Relaxed point defects in SbH3K5I (Pmc21)

Each is one defect in a periodic cell, named by the atoms that it adds and removes. Nearby atoms may have rearranged, and its site needn't be the most stable one. Unless it was free, the lattice is the bulk crystal's, which may come from another functional.

Sb in place of one H atom (H17I6K30Sb7, charge -1, atomic moments summing to 0.4 μB), loosely relaxed in r2SCAN+rVV10:
60
Lattice="0 -7.6099 7.6079 -10.2651 0 -7.6079 10.2651 -7.6099 -7.6079" pbc="T T T"
Sb -0.042 -9.419 -11.434
H -2.63 -5.67 -11.392
K 0.03 -5.728 -11.419
H 0.108 -10.681 -10.233
K 3.075 -7.509 -9.581
K 7.115 -7.513 -9.548
K -2.788 -3.803 -9.549
K -2.662 -7.558 -9.427
H -7.912 -1.961 -7.665
Sb -0.074 -13.448 -7.63
H -2.426 -9.477 -7.572
K 0.19 -9.542 -7.581
Sb 5.077 -9.516 -7.615
H 7.105 -9.478 -7.627
Sb 0.058 -5.827 -7.606
I -5.165 -5.689 -7.613
H 0.099 -12.182 -6.435
H 0.026 -4.538 -6.424
K -7.738 -3.86 -5.802
K -2.709 -3.871 -5.801
K 7.144 -11.46 -5.665
K -2.603 -11.372 -5.7
K -2.77 -7.655 -5.707
K -7.677 -0.094 -5.75
K 3.057 -11.506 -5.646
K 3.076 -7.517 -5.591
K 7.155 -7.545 -5.628
I -5.201 -2.014 -4.335
H -7.713 -5.746 -3.862
H -2.696 -5.735 -3.856
H 2.681 -13.31 -3.816
H 7.498 -13.298 -3.814
I -5.163 -9.522 -3.804
Sb 0.043 -9.394 -3.825
K -0.041 -5.672 -3.791
H 2.616 -5.641 -3.752
I 5.127 -9.44 -3.274
H -0.053 -10.689 -2.651
H -0.159 -3.085 -2.622
K -7.232 -3.895 -2.033
K -3.095 -3.848 -1.993
K 2.628 -11.35 -1.882
K 7.645 -11.333 -1.875
K -7.688 -7.654 -1.92
K -2.741 -7.651 -1.927
K 2.676 -3.767 -1.912
K 2.673 -7.535 -1.814
H -2.613 -9.581 -0.069
I 5.133 -12.755 0.048
K -0.049 -9.55 0.007
H 2.531 -9.468 0.05
I -5.2 -6.231 -0.043
Sb -0.102 -5.801 -0.026
K -0.254 -1.948 0.014
H -0.24 -4.549 1.184
K 2.656 -11.359 1.939
K -2.738 -7.678 1.881
K 2.75 -7.619 1.928
Sb -0.119 -9.416 3.795
K -0.102 -5.661 3.846

Sb in place of one I atom (H18I5K30Sb7, charge -2), relaxed in r2SCAN+rVV10:
60
Lattice="0 -7.6099 7.6079 -10.2651 0 -7.6079 10.2651 -7.6099 -7.6079" pbc="T T T"
Sb -0.033 -9.404 -11.413
H -2.664 -5.703 -11.409
H 0.013 -10.685 -10.226
K 2.751 -7.651 -9.547
K -2.711 -7.57 -9.455
K 7.483 -7.641 -9.548
Sb -0.176 -13.444 -7.622
K 0.013 -9.639 -7.599
H -2.655 -9.522 -7.607
H 2.593 -9.457 -7.608
H 7.657 -9.455 -7.62
Sb 0.019 -5.828 -7.62
I -5.082 -5.684 -7.592
I 5.086 -5.71 -7.624
H -7.67 -1.998 -7.621
H 0.052 -12.178 -6.439
H -0.059 -4.547 -6.431
K -2.734 -11.483 -5.77
K 2.964 -11.486 -5.761
K 7.341 -11.486 -5.775
K -2.738 -7.657 -5.659
K 2.749 -7.676 -5.679
K 7.452 -7.673 -5.685
K -7.536 -3.783 -5.686
K -2.729 -3.761 -5.665
K 0.007 -13.306 -3.87
I -5.111 -9.654 -3.915
H -7.657 -5.709 -3.882
H -2.591 -5.715 -3.895
Sb 0.005 -9.411 -3.814
H 2.657 -5.71 -3.818
I -5.14 -1.924 -3.801
H 2.584 -13.308 -3.731
H 7.672 -13.309 -3.74
I 5.12 -9.42 -3.677
K -0.02 -5.675 -3.709
H 0.005 -10.687 -2.622
H -0.003 -3.069 -2.623
K 7.526 -11.396 -1.953
K -2.706 -11.377 -1.94
K 2.708 -11.396 -1.944
K 2.752 -3.761 -1.929
K -7.353 -7.544 -1.82
K -2.95 -7.549 -1.823
K 2.781 -7.549 -1.846
K -7.336 -3.902 -1.837
K -2.933 -3.895 -1.832
H -2.589 -9.618 -0.018
K -0.015 -9.47 0.021
H 2.66 -9.531 -0.011
Sb 0.165 -5.842 -0.034
Sb -5.137 -5.715 0.014
K -0.006 -1.948 0.019
H 0.014 -4.576 1.158
K -7.34 -7.57 1.819
K -2.93 -7.558 1.835
K 2.685 -11.467 1.855
K 2.809 -7.643 1.957
Sb 0.03 -9.428 3.763
K 0.011 -5.69 3.82

Sb in place of one I atom (H18I5K30Sb7, charge -1, atomic moments summing to 0.4 μB), relaxed in r2SCAN+rVV10:
60
Lattice="0 -7.6099 7.6079 -10.2651 0 -7.6079 10.2651 -7.6099 -7.6079" pbc="T T T"
Sb -0.006 -9.415 -11.426
H -2.644 -5.709 -11.426
H 0.015 -10.689 -10.23
K -2.732 -7.577 -9.464
K 2.76 -7.623 -9.515
K 7.497 -7.623 -9.529
K -2.716 -3.793 -9.54
Sb 0.007 -13.434 -7.623
K 0.027 -9.607 -7.599
H -2.635 -9.539 -7.615
H 2.632 -9.494 -7.607
H 7.641 -9.474 -7.614
Sb 0.01 -5.828 -7.622
I -5.125 -5.693 -7.597
H -7.655 -1.982 -7.626
H 0.053 -12.165 -6.426
H -0.045 -4.55 -6.428
K -2.729 -11.464 -5.751
K 2.922 -11.443 -5.715
K 7.381 -11.433 -5.724
K -2.744 -7.656 -5.689
K 2.758 -7.653 -5.681
K 7.475 -7.659 -5.686
K -7.534 -3.792 -5.696
K -2.74 -3.793 -5.696
I -5.121 -9.632 -3.895
H -7.639 -5.714 -3.865
H -2.622 -5.716 -3.866
K 0.016 -13.302 -3.838
H 2.618 -13.305 -3.758
H 7.648 -13.308 -3.765
Sb 0 -9.412 -3.812
H 2.64 -5.709 -3.809
I -5.135 -1.919 -3.797
I 5.128 -9.445 -3.706
K -0.023 -5.679 -3.736
H 0.005 -10.69 -2.621
H -0.006 -3.071 -2.621
K 2.719 -11.398 -1.92
K 7.534 -11.4 -1.939
K -7.365 -7.609 -1.888
K -2.934 -7.602 -1.891
K 2.757 -7.567 -1.859
K -7.377 -3.85 -1.883
K -2.881 -3.834 -1.878
K 2.746 -3.785 -1.935
I 5.127 -13.316 -0.009
H -2.626 -9.578 -0.018
K -0.024 -9.506 0.024
H 2.641 -9.525 -0.005
Sb -0.022 -5.827 -0.016
Sb -5.135 -5.715 0.007
K -0.009 -1.948 0.017
H -0.008 -4.556 1.179
K 2.698 -11.469 1.857
K 2.791 -7.651 1.932
K -7.376 -7.614 1.878
K -2.895 -7.6 1.881
Sb 0.01 -9.415 3.78
K 0.005 -5.689 3.817

H in place of one K atom (H19I6K29Sb6, charge -2), loosely relaxed in r2SCAN+rVV10:
60
Lattice="0 -7.6099 7.6079 -10.2651 0 -7.6079 10.2651 -7.6099 -7.6079" pbc="T T T"
Sb -0.07 -9.452 -11.473
H -2.623 -5.655 -11.389
H 0.003 -10.656 -10.196
K -2.54 -7.58 -9.473
K 2.535 -7.614 -9.513
K 7.453 -7.612 -9.475
K -2.742 -3.8 -9.524
K 2.643 -11.525 -9.177
Sb -0.239 -13.479 -7.67
H 2.606 -9.392 -7.723
H 7.491 -9.604 -7.614
H -2.622 -9.512 -7.571
Sb -0.048 -5.782 -7.563
I -5.168 -5.695 -7.58
I 5.018 -5.745 -7.623
H -7.665 -1.933 -7.601
K 0.089 -9.923 -7.285
H -0.094 -4.511 -6.359
H 1.971 -12.049 -6.345
H 2.537 -11.632 -5.975
K -2.876 -11.496 -5.782
K 2.683 -3.917 -5.776
K 2.653 -14.958 -5.749
K 7.313 -11.418 -5.682
K -2.786 -7.666 -5.691
K 7.531 -7.598 -5.701
K -2.81 -3.835 -5.708
K 2.77 -7.888 -5.645
K -7.63 -3.742 -5.619
K 0.098 -12.986 -4.159
H 7.502 -13.331 -3.845
I -5.206 -9.546 -3.798
H -7.656 -5.701 -3.781
H -2.697 -5.73 -3.813
K -0.023 -5.693 -3.79
H 2.642 -5.736 -3.796
I -5.205 -1.928 -3.788
H 2.625 -13.408 -3.662
Sb -0.119 -9.288 -3.676
I 5.23 -9.374 -3.636
H -0.016 -10.642 -2.58
H -0.045 -3.056 -2.607
K 2.783 -11.381 -2.119
K 7.587 -11.433 -1.868
K -7.748 -7.598 -1.857
K -2.827 -7.625 -1.869
K 2.761 -7.58 -1.852
K -2.824 -3.823 -1.92
K 2.684 -3.801 -1.891
I -5.115 -5.839 -0.074
H -2.692 -9.555 0.016
K -0.025 -9.578 0.02
H 2.648 -9.541 -0.006
Sb -0.037 -5.836 -0.013
K -0.09 -1.881 0.036
H -0.093 -4.569 1.189
K -2.829 -7.66 1.931
K 2.719 -7.622 1.951
Sb -0.051 -9.517 3.679
K -0.083 -5.694 3.909

H in place of one K atom (H19I6K29Sb6, charge -4), loosely relaxed in r2SCAN+rVV10:
60
Lattice="0 -7.6099 7.6079 -10.2651 0 -7.6079 10.2651 -7.6099 -7.6079" pbc="T T T"
H -2.7 -5.625 -11.529
Sb 0.001 -8.8 -11.123
H -0.047 -10.322 -10.308
K 2.33 -11.293 -9.551
K 7.488 -7.697 -9.509
K -2.833 -7.526 -9.492
K 2.803 -7.509 -9.456
Sb -0.025 -13.612 -7.771
H -3.112 -9.544 -7.772
H 3.18 -9.545 -7.777
Sb 0.043 -5.679 -7.678
I -5.114 -5.606 -7.7
H 7.582 -9.578 -7.613
H -7.634 -1.96 -7.599
H 0.046 -12.093 -6.929
H 0.06 -4.367 -6.484
H 0.112 -9.682 -6.151
K -2.472 -11.355 -5.953
K -2.25 -7.832 -5.957
K 2.569 -11.349 -5.917
K 2.34 -7.842 -5.93
K -2.752 -3.925 -5.772
K 7.415 -7.634 -5.698
K -7.892 -3.932 -5.722
Sb 0.024 -9.659 -4.103
K 0.003 -13.201 -3.954
H 2.713 -13.257 -3.915
I 5.1 -9.592 -3.864
H -2.639 -5.83 -3.941
H 2.685 -5.804 -3.934
K 0.024 -5.672 -3.893
I -5.172 -2.034 -3.861
H 7.511 -13.435 -3.816
I -5.071 -9.571 -3.815
H -7.594 -5.773 -3.808
Sb -0.018 -1.937 -3.707
H -0.028 -3.126 -2.416
K -2.312 -7.821 -2.053
K -2.416 -11.311 -2.01
K 2.478 -11.305 -2.015
K 7.812 -11.305 -2.026
H -0.082 -9.705 -2.008
K 2.386 -7.786 -2.045
K -7.526 -7.687 -1.93
K -2.687 -3.974 -1.892
K 2.652 -3.922 -1.898
Sb 0.006 -5.915 -0.213
I 5.207 -13.25 -0.111
I -5.213 -5.743 -0.091
H -2.711 -9.583 0.049
H 2.709 -9.568 0.046
K 0.021 -9.414 0.426
K -0.052 -2.163 0.407
K 2.866 -11.524 1.834
K -2.9 -7.613 1.769
K 2.991 -7.588 1.783
K -2.61 -3.955 1.839
K -7.52 -7.649 1.905
H -0.152 -3.803 2.486
K -0.035 -5.998 3.596

H in place of one K atom (H19I6K29Sb6, charge -1, atomic moments summing to 0.4 μB), loosely relaxed in r2SCAN+rVV10:
60
Lattice="0 -7.6099 7.6079 -10.2651 0 -7.6079 10.2651 -7.6099 -7.6079" pbc="T T T"
Sb -0.059 -9.434 -11.459
H -2.607 -5.669 -11.419
H 0.007 -10.625 -10.178
K -2.591 -7.574 -9.462
K 2.57 -7.592 -9.484
K 7.356 -7.621 -9.491
K -2.753 -3.804 -9.52
K 2.733 -11.469 -9.274
Sb -0.189 -13.512 -7.702
H 2.598 -9.414 -7.719
H 7.531 -9.552 -7.598
H -2.598 -9.54 -7.57
Sb -0.048 -5.786 -7.563
I -5.16 -5.701 -7.593
I 5.044 -5.72 -7.616
H -7.656 -1.917 -7.587
K 0.075 -9.821 -7.347
H 1.935 -12.101 -6.387
H -0.093 -4.507 -6.364
H 2.49 -11.681 -6.016
K 2.681 -3.903 -5.776
K 2.74 -15.042 -5.709
K -2.937 -11.453 -5.733
K 7.299 -11.424 -5.686
K 2.764 -7.868 -5.65
K -2.806 -7.653 -5.682
K 7.467 -7.621 -5.661
K -2.821 -3.827 -5.696
K -7.574 -3.761 -5.641
K 0.07 -13.089 -4.031
H 7.54 -13.324 -3.806
I -5.217 -9.539 -3.793
H -7.652 -5.692 -3.778
H -2.691 -5.717 -3.803
K -0.03 -5.702 -3.776
H 2.626 -5.726 -3.801
I -5.207 -1.936 -3.778
H 2.611 -13.417 -3.69
Sb -0.143 -9.366 -3.739
I 5.198 -9.388 -3.651
H -0.033 -10.661 -2.575
H -0.046 -3.073 -2.604
K 2.761 -11.375 -2.13
K 7.521 -11.39 -1.897
K -7.598 -7.623 -1.888
K -2.832 -7.628 -1.873
K 2.754 -7.587 -1.862
K -2.812 -3.823 -1.902
K 2.708 -3.807 -1.884
I -5.119 -5.814 -0.063
H -2.696 -9.552 0.023
K -0.039 -9.566 0.028
H 2.626 -9.544 -0.015
Sb -0.038 -5.831 -0.006
K -0.06 -1.98 0.061
H -0.083 -4.562 1.191
K -2.838 -7.651 1.925
K 2.73 -7.623 1.934
Sb -0.074 -9.414 3.8
K -0.055 -5.631 3.816

H in place of one K atom (H19I6K29Sb6, charge +1, atomic moments summing to 0.4 μB), loosely relaxed in r2SCAN+rVV10:
60
Lattice="0 -7.6099 7.6079 -10.2651 0 -7.6079 10.2651 -7.6099 -7.6079" pbc="T T T"
Sb -0.072 -9.341 -11.528
H -2.606 -5.728 -11.372
K 0.041 -5.711 -11.309
H 0.087 -10.911 -10.802
K -2.658 -7.569 -9.532
K 7.34 -7.633 -9.496
K 2.51 -11.359 -9.412
K 2.69 -7.628 -9.403
K -2.747 -3.809 -9.424
H -0.08 -11.798 -7.782
H -0.915 -9.569 -7.658
Sb -0.077 -13.525 -7.591
H 2.828 -9.496 -7.558
H 7.601 -9.509 -7.613
H -7.613 -1.911 -7.617
H -0.886 -8.825 -7.454
Sb -0.016 -5.913 -7.508
I -5.045 -5.816 -7.544
H -0.38 -4.305 -6.965
K 2.548 -11.368 -5.722
K 7.453 -11.422 -5.734
K 7.32 -7.646 -5.703
K 2.696 -3.874 -5.698
K -7.563 -3.821 -5.691
K -2.527 -11.52 -5.624
K 2.708 -7.695 -5.64
K -2.809 -3.806 -5.635
K -2.656 -7.589 -5.496
I -5.064 -9.592 -3.862
H 2.648 -13.319 -3.769
H 7.625 -13.342 -3.822
H -7.659 -5.69 -3.774
H 2.662 -5.733 -3.756
Sb -0.025 -9.486 -3.68
H -2.646 -5.706 -3.725
K 0.019 -5.721 -3.669
I -5.232 -1.968 -3.747
I 5.184 -9.567 -3.631
H -0.002 -3.153 -2.622
H -0.053 -10.702 -2.421
K 7.729 -11.51 -2.005
K 2.743 -11.421 -1.872
K -7.435 -7.602 -1.899
K -2.848 -3.815 -1.866
K 2.848 -3.837 -1.873
K -2.863 -7.587 -1.791
K 2.816 -7.612 -1.844
K -0.016 -1.924 -0.07
I 5.193 -13.135 0.024
Sb -0.015 -5.793 0.036
I -5.226 -5.656 0.036
H -2.686 -9.529 0.068
H 2.635 -9.528 0.056
K -0.02 -9.357 0.074
H -0.05 -4.467 1.178
K -7.461 -7.616 1.942
K -2.95 -7.627 1.938
K 2.858 -7.64 1.956
K -0.01 -5.947 3.714
Sb -0.021 -9.485 3.797

H in place of one Sb atom (H19I6K30Sb5, charge -2), loosely relaxed in r2SCAN+rVV10:
60
Lattice="0 -7.6099 7.6079 -10.2651 0 -7.6079 10.2651 -7.6099 -7.6079" pbc="T T T"
Sb -0.004 -9.445 -11.661
H -2.667 -5.693 -11.475
H -0.103 -10.555 -10.309
K -2.602 -7.711 -9.588
K 7.344 -7.571 -9.534
K 1.725 -7.146 -9.271
H 0.447 -4.757 -9.091
H -0.549 -7.447 -8.008
Sb -0.066 -13.472 -7.75
H -2.838 -9.652 -7.699
H 2.489 -9.362 -7.716
K -0.157 -9.875 -7.568
H 7.567 -9.493 -7.649
I -4.891 -5.669 -7.604
I 4.869 -5.698 -7.609
H -7.567 -1.849 -7.593
H -0.122 -12.262 -6.498
K -2.089 -7.363 -5.912
H 0.107 -4.93 -5.908
K 7.546 -11.395 -5.757
K 2.705 -11.225 -5.763
K 7.421 -7.536 -5.779
K 2.072 -7.35 -5.825
K -7.429 -3.815 -5.775
K -2.951 -11.251 -5.63
K -2.392 -3.787 -5.605
K -0.014 -13.022 -4
H 7.577 -13.312 -3.878
H 2.656 -13.248 -3.929
I 5.161 -9.452 -3.932
Sb 0.011 -9.354 -3.86
I -5.023 -1.952 -3.938
H -7.573 -5.605 -3.805
I -5.176 -9.465 -3.7
H -2.609 -5.64 -3.725
H 2.726 -5.624 -3.706
K 0.053 -5.676 -3.433
H 0.091 -2.977 -2.683
K 2.724 -11.267 -2.123
K -2.638 -7.715 -1.997
K -7.496 -3.557 -2.021
K -2.332 -11.48 -1.94
K 7.289 -11.481 -1.942
K 2.802 -7.638 -1.948
K -7.483 -7.481 -1.856
K -2.756 -3.77 -1.897
K 2.916 -3.766 -1.831
K 0.145 -9.994 -0.129
H -2.507 -9.609 0.005
H 2.749 -9.514 0.028
I -5.121 -5.641 -0.009
K 0.006 -1.899 -0.037
Sb 0.077 -5.739 0.077
H 0.058 -4.432 1.245
K -2.629 -7.642 1.809
K 2.859 -7.586 1.894
K 2.552 -11.35 2.017
K -7.446 -7.606 2
K 0.006 -5.593 3.825
Sb 0.022 -9.182 3.882

H in place of one Sb atom (H19I6K30Sb5, charge -1, atomic moments summing to 0.4 μB), loosely relaxed in r2SCAN+rVV10:
60
Lattice="0 -7.6099 7.6079 -10.2651 0 -7.6079 10.2651 -7.6099 -7.6079" pbc="T T T"
Sb -0.031 -9.48 -11.605
H -2.748 -5.731 -11.444
H -0.1 -10.609 -10.27
K -2.718 -7.734 -9.572
K 7.383 -7.616 -9.518
K 1.886 -7.343 -9.266
H -0.605 -7.259 -8.042
Sb -0.086 -13.455 -7.672
H -2.853 -9.68 -7.655
I 4.867 -5.786 -7.65
K -0.186 -9.814 -7.597
H 7.594 -9.546 -7.649
H 2.45 -9.42 -7.643
I -4.917 -5.663 -7.57
H -7.565 -1.852 -7.562
H -0.131 -12.219 -6.439
H 0.503 -4.777 -6.211
K 7.553 -11.44 -5.756
K -2.371 -7.614 -5.837
K 7.371 -7.638 -5.757
K -2.976 -11.439 -5.715
K 2.653 -11.342 -5.729
K 2.245 -7.417 -5.742
K -2.311 -3.859 -5.734
K -7.452 -3.821 -5.746
K -0.114 -13.227 -3.97
I 5.097 -9.527 -3.915
I -5.021 -2.004 -3.91
H 2.532 -13.306 -3.758
Sb 0.02 -9.473 -3.767
H -2.5 -5.694 -3.831
H -7.586 -5.631 -3.781
I -5.066 -9.381 -3.73
H 2.791 -5.634 -3.708
K 0.137 -5.554 -3.621
H 0.109 -2.983 -2.611
H 0.05 -11.205 -2.247
K 7.313 -11.498 -1.962
K -2.632 -11.352 -1.988
K 2.717 -11.283 -2.005
K -7.485 -3.637 -1.969
K -2.57 -7.616 -1.913
K 2.865 -7.588 -1.895
K -2.723 -3.807 -1.941
K -7.483 -7.495 -1.823
K 2.911 -3.724 -1.836
K 0.154 -9.723 0.048
H -2.505 -9.579 0.005
H 2.803 -9.486 0.027
Sb 0.092 -5.794 0.019
I -5.117 -5.658 0.012
K 0.019 -1.908 0.004
H 0.056 -4.508 1.203
K -2.684 -7.668 1.862
K 2.873 -7.563 1.924
K 2.816 -11.294 2.039
K -7.432 -7.625 2.037
H -2.676 -5.734 3.75
K 0.003 -5.633 3.837
Sb 0.058 -9.229 3.902

I in place of one K atom (H18I7K29Sb6, charge +4), loosely relaxed in r2SCAN+rVV10:
60
Lattice="0 -7.6099 7.6079 -10.2651 0 -7.6079 10.2651 -7.6099 -7.6079" pbc="T T T"
H -2.57 -5.73 -11.366
K -0.019 -5.973 -11.202
Sb -0.032 -9.396 -10.769
H 0.025 -11.096 -10.492
K 7.415 -7.555 -9.552
K -3.074 -7.576 -9.51
K 3.008 -7.565 -9.486
K -2.885 -3.746 -9.5
Sb -0.038 -12.881 -7.807
Sb -0.021 -6.212 -7.729
H -1.939 -9.473 -7.57
I -0.023 -9.471 -7.569
H 1.897 -9.468 -7.574
I -5.118 -5.619 -7.568
H 7.688 -9.372 -7.535
H -7.671 -1.773 -7.531
H -0.137 -12.923 -6.073
H -0.099 -6.435 -6.018
K 2.677 -11.452 -5.651
K 7.539 -11.41 -5.747
K 7.276 -7.548 -5.699
K -7.52 -3.808 -5.737
K -2.732 -11.421 -5.615
K -2.894 -7.467 -5.615
K 2.833 -7.472 -5.632
K -2.809 -3.712 -5.645
Sb -0.021 -9.251 -4.159
H 0.084 -10.978 -3.972
I 5.063 -9.532 -3.866
H 7.62 -13.253 -3.804
I -5.085 -9.496 -3.846
H -7.668 -5.644 -3.79
H -2.589 -5.641 -3.791
H 2.631 -5.633 -3.802
H 2.529 -13.335 -3.748
I -5.142 -1.923 -3.747
K 0.008 -5.525 -3.554
H 0.034 -3.011 -2.579
K 7.348 -11.421 -1.98
K -7.408 -3.823 -1.955
K 2.792 -11.351 -1.909
K -7.347 -7.56 -1.944
K -2.886 -7.492 -1.858
K 2.829 -7.481 -1.87
K -2.716 -3.733 -1.857
K 2.796 -3.714 -1.868
K 0.019 -1.647 -0.183
H 2.585 -9.482 -0.065
I 5.111 -13.176 0.04
H -2.581 -9.494 -0.048
I -5.157 -5.542 0.033
Sb 0.005 -5.762 0.053
K -0.007 -9.268 0.162
H -0.034 -4.191 0.83
K -7.227 -7.564 1.929
K -2.872 -7.568 1.901
K 2.849 -7.56 1.911
K 2.782 -11.296 1.968
K -0.016 -5.927 3.686
Sb 0.013 -9.423 3.76

I in place of one K atom (H18I7K29Sb6, charge -2), loosely relaxed in r2SCAN+rVV10:
60
Lattice="0 -7.6099 7.6079 -10.2651 0 -7.6079 10.2651 -7.6099 -7.6079" pbc="T T T"
Sb -0.041 -9.482 -11.797
K 0.001 -5.767 -11.373
H -2.647 -5.727 -11.405
H -0.052 -10.675 -10.533
K 7.364 -7.587 -9.477
K -2.59 -3.813 -9.477
K 2.416 -11.3 -9.381
K -2.542 -7.723 -9.405
K 2.57 -7.716 -9.385
Sb -0.047 -13.713 -7.662
H -7.585 -1.96 -7.674
H 3.509 -9.577 -7.623
H -3.491 -9.499 -7.577
I -5.055 -5.626 -7.608
I 0.013 -9.373 -7.536
Sb 0.029 -5.65 -7.456
H 0.035 -3.983 -6.949
H 0.017 -12.445 -6.479
K -2.519 -11.338 -5.814
K 2.537 -11.332 -5.788
K 2.645 -7.754 -5.781
K -2.554 -7.747 -5.778
K 7.396 -11.4 -5.734
K 7.392 -7.655 -5.714
K -7.538 -3.83 -5.749
K -2.613 -3.823 -5.721
H 2.651 -13.351 -3.81
H 7.584 -13.28 -3.794
I 5.139 -9.571 -3.763
K 0.023 -5.756 -3.751
H -7.62 -5.68 -3.799
H -2.664 -5.738 -3.805
H 2.687 -5.738 -3.795
I -5.193 -1.949 -3.85
I -5.077 -9.58 -3.743
Sb 0.031 -9.581 -3.623
H -0.053 -3.118 -2.719
H 0.049 -10.375 -2.062
K 2.714 -11.42 -1.871
K -7.517 -7.593 -1.891
K -2.787 -7.626 -1.893
K 2.922 -7.635 -1.892
K -2.917 -3.814 -1.933
K 2.798 -3.818 -1.937
K 7.731 -11.296 -1.767
H -2.685 -1.96 -0.079
K -0.035 -2.008 -0.112
I 5.113 -13.279 0.009
H -2.647 -9.47 0.041
H 2.645 -9.456 0.048
I -5.197 -5.756 -0.011
Sb -0.002 -5.753 -0.027
K 0.028 -9.179 0.194
H -0.06 -4.466 1.153
K 2.73 -11.447 1.865
K -7.545 -7.666 1.893
K -2.899 -7.613 1.947
K 3.019 -7.623 1.928
Sb -0.002 -9.37 3.793
K -0.029 -5.705 3.75

I in place of one K atom (H18I7K29Sb6, charge +3, atomic moments summing to 0.4 μB), loosely relaxed in r2SCAN+rVV10:
60
Lattice="0 -7.6099 7.6079 -10.2651 0 -7.6079 10.2651 -7.6099 -7.6079" pbc="T T T"
H -2.58 -5.68 -11.359
K -0.016 -5.912 -11.313
Sb -0.02 -9.345 -10.832
H -0.032 -11.066 -10.613
K 7.428 -7.626 -9.477
K -2.948 -7.505 -9.511
K 2.9 -7.461 -9.481
K -2.884 -3.714 -9.486
Sb -0.011 -5.403 -7.655
Sb -0.012 -13.568 -7.634
H -1.962 -9.415 -7.603
I -0.009 -9.39 -7.584
H 1.943 -9.373 -7.6
I -5.124 -5.664 -7.585
H -7.62 -1.921 -7.554
H 7.592 -9.522 -7.547
H -0.025 -12.565 -6.191
H 0.033 -6.389 -6.227
K -2.622 -11.451 -5.663
K 2.61 -11.462 -5.695
K 7.434 -11.458 -5.718
K 7.419 -7.584 -5.727
K -2.764 -7.424 -5.678
K 2.808 -7.422 -5.667
K -7.461 -3.852 -5.708
K -2.87 -3.68 -5.668
Sb -0.006 -9.195 -4.11
H 0.263 -10.916 -3.959
I -5.043 -9.458 -3.898
H 2.556 -13.287 -3.767
H 7.607 -13.301 -3.771
I 5.104 -9.495 -3.841
H -7.681 -5.687 -3.775
H -2.601 -5.648 -3.802
H 2.625 -5.613 -3.818
I -5.24 -1.914 -3.695
K 0.008 -5.496 -3.638
H 0.007 -3.036 -2.585
K 7.537 -11.501 -1.902
K 2.846 -11.326 -1.899
K -7.41 -7.625 -1.886
K -2.892 -7.481 -1.858
K 2.801 -7.49 -1.902
K -7.618 -3.893 -1.879
K -2.806 -3.769 -1.881
K 2.826 -3.74 -1.906
H 2.619 -9.424 -0.072
K -0.008 -1.947 -0.072
I 5.158 -13.203 0.039
H -2.663 -9.422 -0.028
Sb -0.029 -5.735 0.049
I -5.221 -5.586 0.032
K -0.024 -9.323 0.136
H -0.007 -4.434 1.237
K 2.816 -11.275 1.902
K -7.436 -7.608 1.885
K -2.951 -7.572 1.938
K 2.83 -7.567 1.904
Sb -0.023 -9.468 3.732
K -0.032 -5.964 3.749

I in place of one K atom (H18I7K29Sb6, charge -1, atomic moments summing to 0.4 μB), loosely relaxed in r2SCAN+rVV10:
60
Lattice="0 -7.6099 7.6079 -10.2651 0 -7.6079 10.2651 -7.6099 -7.6079" pbc="T T T"
Sb -0.04 -9.541 -11.736
H -2.627 -5.729 -11.389
K 0 -5.736 -11.36
H -0.04 -10.783 -10.522
K 7.364 -7.597 -9.465
K -2.681 -3.806 -9.489
K 2.511 -11.325 -9.385
K -2.654 -7.709 -9.389
K 2.692 -7.702 -9.368
I 0.007 -9.381 -7.65
Sb -0.04 -13.693 -7.579
H 3.542 -9.564 -7.614
H -3.518 -9.505 -7.577
I -5.06 -5.633 -7.604
H -7.609 -1.95 -7.632
Sb 0.027 -5.645 -7.495
H 0.035 -3.99 -6.957
H 0.008 -12.385 -6.444
K -2.577 -11.34 -5.817
K 2.584 -11.327 -5.81
K -2.593 -7.735 -5.795
K 2.679 -7.734 -5.781
K 7.35 -11.426 -5.737
K 7.355 -7.645 -5.712
K -7.484 -3.848 -5.742
K -2.64 -3.807 -5.731
H 2.632 -13.343 -3.789
H 7.588 -13.276 -3.778
I -5.087 -9.564 -3.753
I 5.137 -9.562 -3.772
H -7.636 -5.674 -3.783
H -2.638 -5.728 -3.815
K 0.022 -5.684 -3.782
H 2.668 -5.738 -3.806
I -5.188 -1.95 -3.837
Sb 0.023 -9.495 -3.632
H -0.053 -3.099 -2.677
H 0.041 -10.619 -2.276
K 2.793 -11.416 -1.864
K -7.511 -7.597 -1.885
K -2.833 -7.59 -1.894
K 2.953 -7.606 -1.886
K -2.879 -3.796 -1.916
K 2.786 -3.811 -1.929
K 7.666 -11.312 -1.76
K -0.025 -1.985 -0.096
I 5.123 -13.273 0.024
H -2.644 -9.465 0.011
H 2.619 -9.452 0.018
I -5.198 -5.748 -0.01
Sb -0.001 -5.742 0.01
H -2.64 -1.949 -0.028
K 0.01 -9.21 0.096
H -0.066 -4.451 1.195
K 2.748 -11.426 1.863
K -7.487 -7.646 1.904
K -2.875 -7.621 1.94
K 2.98 -7.624 1.927
Sb -0.003 -9.39 3.787
K -0.03 -5.787 3.793
